Relaxed structures from a DFT study of these cases:
- Zn in place of one Ir atom in the top plane of the Ir(111) surface
- Zn in place of one Ir atom 2.2 Å below the Ir(111) surface
- Zn in place of one Ir atom 4.4 Å below the Ir(111) surface

They can include metastable forms, forms that only their symmetry keeps from distorting, and reference structures, such as a clean host or a free molecule. Many lattices were held, and may come from another functional. Learned potentials proposed many of the starting structures, and made any amorphous part.

A slab (53 Ir and 1 Zn atoms), relaxed in rev-vdW-DF2 with the first 18 atoms held:
54
Lattice="8.1915 0 0 -4.0958 7.0941 0 0 0 24.6" pbc="T T F"
Ir 1.365 0.788 5.5
Ir 4.096 0.788 5.5
Ir 6.826 0.788 5.5
Ir 0 3.153 5.5
Ir 2.731 3.153 5.5
Ir 5.461 3.153 5.5
Ir -1.365 5.518 5.5
Ir 1.365 5.518 5.5
Ir 4.096 5.518 5.5
Ir 0 0 7.73
Ir 2.731 0 7.73
Ir 5.461 0 7.73
Ir -1.365 2.365 7.73
Ir 1.365 2.365 7.73
Ir 4.096 2.365 7.73
Ir -2.73 4.729 7.73
Ir 0 4.729 7.73
Ir 2.73 4.729 7.73
Ir 0.002 1.574 9.934
Ir 2.731 1.576 9.943
Ir 5.46 1.574 9.934
Ir 1.368 3.941 9.934
Ir 4.093 3.941 9.934
Ir -2.732 6.308 9.934
Ir 0.002 6.308 9.934
Ir 2.731 6.306 9.938
Ir -1.365 3.941 9.964
Ir 1.361 0.786 12.173
Ir 4.1 0.786 12.173
Ir 6.827 0.793 12.168
Ir 0.004 3.151 12.166
Ir 2.731 3.158 12.173
Ir 5.458 3.151 12.166
Ir -1.365 5.522 12.166
Ir 1.362 5.516 12.168
Ir 4.1 5.516 12.168
Ir 0.008 0.005 14.393
Ir 2.731 0.023 14.393
Ir 5.453 0.005 14.393
Ir -1.365 2.378 14.371
Ir 1.384 2.354 14.393
Ir 4.077 2.354 14.393
Ir -2.719 4.724 14.371
Ir -0.011 4.723 14.371
Ir 2.731 4.721 14.394
Ir -0.032 1.571 16.561
Ir 5.495 1.571 16.56
Ir -1.364 3.941 16.562
Ir 1.355 3.973 16.561
Ir 4.108 3.972 16.561
Ir -2.751 6.28 16.561
Ir 0.023 6.281 16.561
Ir 2.732 6.305 16.596
Zn 2.731 1.577 16.83

A slab (53 Ir and 1 Zn atoms), relaxed in rev-vdW-DF2 with the first 18 atoms held:
54
Lattice="8.1915 0 0 -4.0958 7.0941 0 0 0 24.6" pbc="T T F"
Ir 1.365 0.788 5.5
Ir 4.096 0.788 5.5
Ir 6.826 0.788 5.5
Ir 0 3.153 5.5
Ir 2.731 3.153 5.5
Ir 5.461 3.153 5.5
Ir -1.365 5.518 5.5
Ir 1.365 5.518 5.5
Ir 4.096 5.518 5.5
Ir 0 0 7.73
Ir 2.731 0 7.73
Ir 5.461 0 7.73
Ir -1.365 2.365 7.73
Ir 1.365 2.365 7.73
Ir 4.096 2.365 7.73
Ir -2.73 4.729 7.73
Ir 0 4.729 7.73
Ir 2.73 4.729 7.73
Ir -0.003 1.575 9.932
Ir 2.733 1.575 9.932
Ir 5.461 1.576 9.939
Ir -1.365 3.941 9.938
Ir 1.365 3.944 9.932
Ir 4.096 3.941 9.938
Ir -2.731 6.306 9.938
Ir 0.001 6.306 9.939
Ir 2.73 6.306 9.939
Ir 1.365 0.788 12.169
Ir 4.087 0.793 12.163
Ir 6.835 0.793 12.163
Ir 5.461 3.143 12.172
Ir 0 3.153 12.169
Ir 2.73 3.153 12.169
Ir -1.357 5.523 12.172
Ir 1.365 5.508 12.162
Ir 4.087 5.523 12.172
Ir -0.001 0.001 14.388
Ir 2.73 0.001 14.388
Zn 5.46 0.001 14.353
Ir -1.366 2.365 14.388
Ir 1.365 2.365 14.365
Ir 4.095 2.365 14.388
Ir -2.731 4.73 14.396
Ir 0 4.73 14.388
Ir 2.729 4.73 14.388
Ir 5.46 1.563 16.549
Ir 0.012 6.314 16.549
Ir 2.717 6.313 16.549
Ir -0.015 1.569 16.552
Ir 2.743 1.569 16.553
Ir -1.356 3.936 16.561
Ir 4.086 3.937 16.561
Ir 1.364 3.957 16.553
Ir -2.731 6.318 16.561

A slab (53 Ir and 1 Zn atoms), relaxed in rev-vdW-DF2 with the first 18 atoms held:
54
Lattice="8.1915 0 0 -4.0958 7.0941 0 0 0 24.6" pbc="T T F"
Ir 1.365 0.788 5.5
Ir 4.096 0.788 5.5
Ir 6.826 0.788 5.5
Ir 0 3.153 5.5
Ir 2.731 3.153 5.5
Ir 5.461 3.153 5.5
Ir -1.365 5.518 5.5
Ir 1.365 5.518 5.5
Ir 4.096 5.518 5.5
Ir 0 0 7.73
Ir 2.731 0 7.73
Ir 5.461 0 7.73
Ir -1.365 2.365 7.73
Ir 1.365 2.365 7.73
Ir 4.096 2.365 7.73
Ir -2.73 4.729 7.73
Ir 0 4.729 7.73
Ir 2.73 4.729 7.73
Ir -0.002 1.575 9.939
Ir 2.731 1.568 9.944
Ir 5.464 1.575 9.939
Ir -1.365 3.936 9.929
Ir 1.358 3.945 9.943
Ir 4.103 3.945 9.944
Ir -2.734 6.308 9.929
Ir 0.004 6.308 9.929
Ir 2.731 6.308 9.939
Ir 1.362 0.796 12.169
Ir 4.099 0.796 12.17
Ir 6.827 0.788 12.174
Ir 0.005 3.146 12.169
Ir 5.456 3.146 12.169
Ir 2.731 3.153 12.166
Zn -1.365 5.517 12.162
Ir 1.374 5.516 12.169
Ir 4.087 5.516 12.169
Ir -1.365 2.373 14.378
Ir 1.369 2.367 14.384
Ir 4.092 2.367 14.384
Ir -2.724 4.733 14.407
Ir -0.007 4.733 14.407
Ir 2.73 4.725 14.384
Ir -4.088 7.089 14.378
Ir -1.365 7.086 14.407
Ir 1.358 7.089 14.378
Ir 0 1.576 16.561
Ir 2.731 1.597 16.576
Ir 5.464 1.574 16.56
Ir -1.365 3.94 16.58
Ir 1.384 3.931 16.576
Ir 4.078 3.93 16.576
Ir -2.73 6.306 16.581
Ir 0 6.305 16.58
Ir 2.731 6.306 16.561
